Relaxed structures: I41/amd YSi2(001) on I-42m Cu2ZnGeSe4(001)

2 cells of YSi2(001) on 1 of Cu2ZnGeSe4(001), with [110] along [100]; the film is strained by −0.5% and −0.5% in the plane and +0.9% along its normal. The learned potential PET-MAD placed the film on the substrate, for up to three pairs of terminations. DFT then relaxed up to 6 Å on each side of the interface, with the rest of the substrate held and the rest of the film rigid, and the same atoms of each slab alone.

The interface (8 Cu, 4 Ge, 16 Se, 16 Si, 8 Y and 4 Zn atoms), relaxed in r2SCAN+rVV10:
56
Lattice="5.5615 0 0 0 5.5615 0 0 0 50.4" pbc="T T F"
Cu 2.776 0.016 7.671
Se 4.402 1.509 7.86
Se 1.171 4.062 7.86
Zn 2.779 2.779 9.272
Ge 5.56 5.56 9.332
Se 1.375 1.36 10.77
Se 4.185 4.201 10.77
Cu 2.781 0 12.111
Cu 0 2.781 12.111
Se 4.144 1.417 13.456
Se 1.417 4.144 13.456
Zn 0 0 14.895
Ge 2.781 2.781 14.895
Se 1.417 1.417 16.335
Se 4.144 4.144 16.335
Cu 2.781 0 17.68
Cu 0 2.781 17.68
Se 4.198 1.363 19.024
Se 1.363 4.198 19.024
Ge 0 0 20.463
Zn 2.781 2.781 20.463
Se 1.363 1.363 21.903
Se 4.198 4.198 21.903
Cu 0.002 2.783 23.239
Cu 2.783 0.002 23.252
Se 4.148 1.429 24.582
Se 1.417 4.137 24.582
Zn 0.004 0.005 26.014
Ge 2.785 2.785 26.045
Se 1.503 1.317 27.462
Se 4.066 4.255 27.462
Cu 0.005 2.787 28.584
Si 4.152 1.332 29.715
Si 1.42 4.243 29.714
Y 1.42 1.409 30.801
Y 4.152 4.167 30.8
Si 4.199 1.388 32.015
Si 1.373 4.188 32.015
Si 2.787 0.006 33.252
Si 0.006 2.787 33.275
Y 0.006 0.006 34.479
Y 2.787 2.787 34.457
Si 2.786 0.006 35.602
Si 0.006 2.786 35.602
Si 1.398 1.397 36.875
Si 4.179 4.177 36.875
Y 4.178 1.399 37.995
Y 1.397 4.179 37.995
Si 1.398 1.4 39.191
Si 4.178 4.181 39.191
Si 0.015 0.002 40.451
Si 2.795 2.783 40.451
Y 2.791 0.002 41.641
Y 0.01 2.783 41.641
Si 0.007 0.002 42.741
Si 2.787 2.783 42.741

The strained slab of I41/amd YSi2(001) alone (16 Si and 8 Y atoms), relaxed in r2SCAN+rVV10:
24
Lattice="5.5615 0 0 0 5.5615 0 0 0 26.88" pbc="T T F"
Si 4.174 1.394 6.968
Si 1.393 4.175 6.968
Y 1.393 1.395 8.106
Y 4.174 4.176 8.106
Si 4.174 1.395 9.24
Si 1.393 4.176 9.24
Si 2.786 0.003 10.487
Si 0.005 2.784 10.487
Y 0.004 0.003 11.668
Y 2.785 2.784 11.668
Si 2.785 0.003 12.799
Si 0.004 2.784 12.799
Si 1.397 1.394 14.073
Si 4.177 4.175 14.073
Y 4.177 1.396 15.193
Y 1.396 4.177 15.193
Si 1.396 1.398 16.389
Si 4.177 4.178 16.389
Si 0.013 0 17.648
Si 2.794 2.78 17.648
Y 2.79 0 18.838
Y 0.009 2.78 18.838
Si 0.005 0 19.939
Si 2.786 2.78 19.939
